Relaxed structures: F-43m CdSe(110) on Pm-3m K3AuO(110)

4 cells of CdSe(110) on 3 of K3AuO(110), with [1-10] along [1-11]; the film is strained by +3.9% and +3.9% in the plane and −3.5% along its normal. The learned potential PET-MAD placed the film on the substrate, for up to three pairs of terminations. DFT then relaxed up to 6 Å on each side of the interface, with the rest of the substrate held and the rest of the film rigid, and the same atoms of each slab alone.

The interface (18 Au, 44 Cd, 54 K, 18 O and 44 Se atoms), relaxed in r2SCAN+rVV10:
178
Lattice="5.1855 7.3334 0 -10.371 7.3334 0 0 0 57.6" pbc="T T F"
K -2.598 2.063 6.929
K -7.783 9.396 6.929
K -2.598 9.396 6.929
K -5.183 6.961 8.293
K 0.002 6.961 8.293
O -7.781 7.414 8.323
O -2.595 7.414 8.323
O 2.59 7.414 8.323
K -5.183 14.295 8.293
Au -0.004 3.418 8.567
Au -5.19 10.751 8.567
Au -0.004 10.751 8.567
K -2.596 5.343 9.984
K 2.589 5.343 9.984
K -2.596 12.677 9.984
K -7.779 8.979 10.373
K -2.593 8.979 10.373
K 2.592 8.979 10.373
Au 0 0 11.999
K -5.185 3.667 11.999
O -2.593 3.667 11.999
K 0 3.667 11.999
O 2.593 3.667 11.999
Au -5.186 7.333 11.999
Au 0 7.333 11.999
K -5.186 11 11.999
O -2.593 11 11.999
K -2.593 1.833 13.833
K -7.778 5.5 13.833
K -2.593 5.5 13.833
K 2.593 5.5 13.833
K -7.778 9.167 13.833
K -2.593 9.167 13.833
K 0 0 15.666
Au -5.186 3.667 15.666
Au 0 3.667 15.666
O -7.778 7.333 15.666
K -5.186 7.333 15.666
O -2.593 7.333 15.666
K 0 7.333 15.666
O 2.593 7.333 15.666
Au -5.186 11 15.666
K -2.593 1.833 17.499
K -7.778 5.5 17.499
K -2.593 5.5 17.499
K 2.593 5.5 17.499
K -7.778 9.167 17.499
K -2.593 9.167 17.499
Au 0 0 19.333
K -5.186 3.667 19.333
O -2.593 3.667 19.333
K 0 3.667 19.333
O 2.593 3.667 19.333
Au -5.186 7.333 19.333
Au 0 7.333 19.333
K -5.186 11 19.333
O -2.593 11 19.333
K -2.593 1.833 21.166
K -7.778 5.5 21.166
K -2.593 5.5 21.166
K 2.593 5.5 21.166
K -7.778 9.167 21.166
K -2.593 9.167 21.166
Au -0.013 10.931 22.836
Au 0.085 3.558 22.895
O -2.607 7.316 22.929
K 0.015 7.38 22.916
K -5.219 7.424 23.033
K -5.194 14.596 22.996
O 2.605 7.263 23.074
O -7.83 7.425 23.069
Au -5.242 11.012 23.058
K -2.498 5.135 24.319
K -7.572 5.419 24.731
K 2.474 5.335 24.857
K -2.637 9.003 24.892
K 2.722 8.995 25.025
K -7.979 9.132 25.104
Au -0.067 6.993 26.174
O -2.724 3.81 26.406
Au -5.531 7.516 26.359
O -2.425 10.972 26.485
K 0.065 10.274 26.722
K -4.946 10.823 26.777
Au 0.055 0.117 27.01
O 2.445 4.081 27.242
K -2.98 6.09 27.324
K -0.346 3.593 27.377
K 2.392 6.457 28.29
K -2.076 12.439 28.413
Cd -7.428 10.731 29.135
Se -7.334 8.163 29.532
Cd -9.81 7.344 29.771
Se 0.524 8.673 29.77
Se -5.04 12.073 29.759
Se -1.966 5.002 29.982
Cd -4.162 3.78 30.586
Cd -1.668 7.556 30.567
Se 1.796 4.753 31.569
Se -0.917 1.162 31.705
Se -6.232 4.814 31.823
Cd -6.2 7.544 31.798
Cd -3.67 11.211 31.8
Cd 1.786 7.431 31.855
Se -3.656 8.522 31.902
Cd -0.644 3.844 31.985
Cd -7.413 11.234 33.83
Cd -4.895 3.746 33.941
Se -2.341 4.715 33.892
Cd -9.999 7.543 33.873
Se 0.264 8.378 33.855
Se -7.488 8.518 33.904
Se -4.896 12.189 33.941
Cd -2.285 7.407 33.957
Se -1.023 1.113 35.973
Cd -0.955 3.816 35.974
Se -6.209 4.779 35.973
Se 1.57 4.779 35.973
Cd -6.141 7.482 35.974
Cd 1.637 7.482 35.974
Se -3.616 8.446 35.973
Cd -3.548 11.149 35.974
Cd -4.844 3.816 38.059
Se -2.32 4.779 38.058
Cd -10.03 7.482 38.059
Cd -2.252 7.482 38.059
Se -7.505 8.446 38.058
Se 0.273 8.446 38.058
Cd -7.437 11.149 38.059
Se -4.912 12.113 38.058
Se -1.023 1.113 40.144
Cd -0.955 3.816 40.145
Se -6.209 4.779 40.144
Se 1.57 4.779 40.144
Cd -6.141 7.482 40.145
Cd 1.637 7.482 40.145
Se -3.616 8.446 40.144
Cd -3.548 11.149 40.145
Cd -4.844 3.816 42.23
Se -2.32 4.779 42.229
Cd -10.03 7.482 42.23
Cd -2.252 7.482 42.23
Se -7.505 8.446 42.229
Se 0.273 8.446 42.229
Cd -7.437 11.149 42.23
Se -4.912 12.113 42.229
Se -1.023 1.113 44.314
Cd -0.955 3.816 44.315
Se -6.209 4.779 44.314
Se 1.57 4.779 44.314
Cd -6.141 7.482 44.315
Cd 1.637 7.482 44.315
Se -3.616 8.446 44.314
Cd -3.548 11.149 44.315
Cd -4.814 3.796 46.347
Cd -9.999 7.463 46.347
Cd -2.221 7.463 46.347
Cd -7.407 11.13 46.347
Se -2.288 4.758 46.424
Se -7.474 8.425 46.424
Se 0.304 8.425 46.424
Se -4.881 12.092 46.424
Se -0.995 1.089 48.462
Se -6.181 4.756 48.462
Se 1.597 4.756 48.462
Se -3.588 8.422 48.462
Cd -0.92 3.789 48.573
Cd -6.106 7.456 48.573
Cd 1.673 7.456 48.573
Cd -3.513 11.122 48.573
Cd -4.449 3.53 50.005
Cd -9.635 7.196 50.005
Cd -1.857 7.197 50.005
Cd -7.042 10.863 50.005
Se -2.207 4.695 50.682
Se -7.392 8.361 50.682
Se 0.386 8.361 50.682
Se -4.8 12.028 50.682

The strained slab of F-43m CdSe(110) alone (44 Cd and 44 Se atoms), relaxed in r2SCAN+rVV10:
88
Lattice="5.1855 7.3334 0 -10.371 7.3334 0 0 0 34.56" pbc="T T F"
Se -2.222 4.694 6.748
Se -7.409 8.357 6.745
Se 0.37 8.362 6.747
Se -4.816 12.025 6.748
Cd -4.461 3.527 7.422
Cd -9.649 7.191 7.423
Cd -1.869 7.194 7.422
Cd -7.056 10.858 7.423
Cd -0.933 3.787 8.853
Cd -6.121 7.452 8.851
Cd 1.66 7.453 8.852
Cd -3.527 11.118 8.852
Se -1.012 1.09 8.964
Se -6.198 4.755 8.963
Se 1.582 4.755 8.964
Se -3.606 8.421 8.963
Se -2.303 4.756 10.996
Se -7.488 8.424 10.997
Se 0.29 8.423 10.996
Se -4.895 12.09 10.997
Cd -4.828 3.794 11.074
Cd -10.013 7.462 11.074
Cd -2.236 7.46 11.074
Cd -7.419 11.128 11.075
Se -1.038 1.111 13.106
Cd -0.97 3.815 13.107
Se -6.224 4.778 13.106
Se 1.554 4.778 13.106
Cd -6.156 7.481 13.107
Cd 1.622 7.481 13.107
Se -3.631 8.445 13.106
Cd -3.563 11.148 13.107
Cd -4.86 3.815 15.193
Se -2.335 4.778 15.192
Cd -10.045 7.481 15.193
Cd -2.267 7.481 15.193
Se -7.52 8.445 15.192
Se 0.258 8.445 15.192
Cd -7.452 11.148 15.193
Se -4.927 12.111 15.192
Se -1.038 1.111 17.277
Cd -0.97 3.815 17.278
Se -6.224 4.778 17.277
Se 1.554 4.778 17.277
Cd -6.156 7.481 17.278
Cd 1.622 7.481 17.278
Se -3.631 8.445 17.277
Cd -3.563 11.148 17.278
Cd -4.86 3.815 19.363
Se -2.335 4.778 19.362
Cd -10.045 7.481 19.363
Cd -2.267 7.481 19.363
Se -7.52 8.445 19.362
Se 0.258 8.445 19.362
Cd -7.452 11.148 19.363
Se -4.927 12.111 19.362
Se -1.038 1.111 21.447
Cd -0.97 3.815 21.449
Se -6.224 4.778 21.447
Se 1.554 4.778 21.447
Cd -6.156 7.481 21.449
Cd 1.622 7.481 21.449
Se -3.631 8.445 21.447
Cd -3.563 11.148 21.449
Cd -4.829 3.795 23.481
Cd -10.014 7.462 23.481
Cd -2.236 7.462 23.481
Cd -7.422 11.128 23.481
Se -2.304 4.757 23.558
Se -7.489 8.424 23.558
Se 0.289 8.424 23.558
Se -4.896 12.091 23.558
Se -1.01 1.088 25.595
Se -6.196 4.754 25.595
Se 1.582 4.754 25.595
Se -3.603 8.421 25.595
Cd -0.935 3.788 25.706
Cd -6.121 7.455 25.706
Cd 1.657 7.455 25.706
Cd -3.528 11.121 25.706
Cd -4.464 3.529 27.139
Cd -9.65 7.195 27.139
Cd -1.872 7.195 27.139
Cd -7.057 10.862 27.139
Se -2.222 4.693 27.815
Se -7.407 8.36 27.815
Se 0.371 8.36 27.815
Se -4.815 12.027 27.815
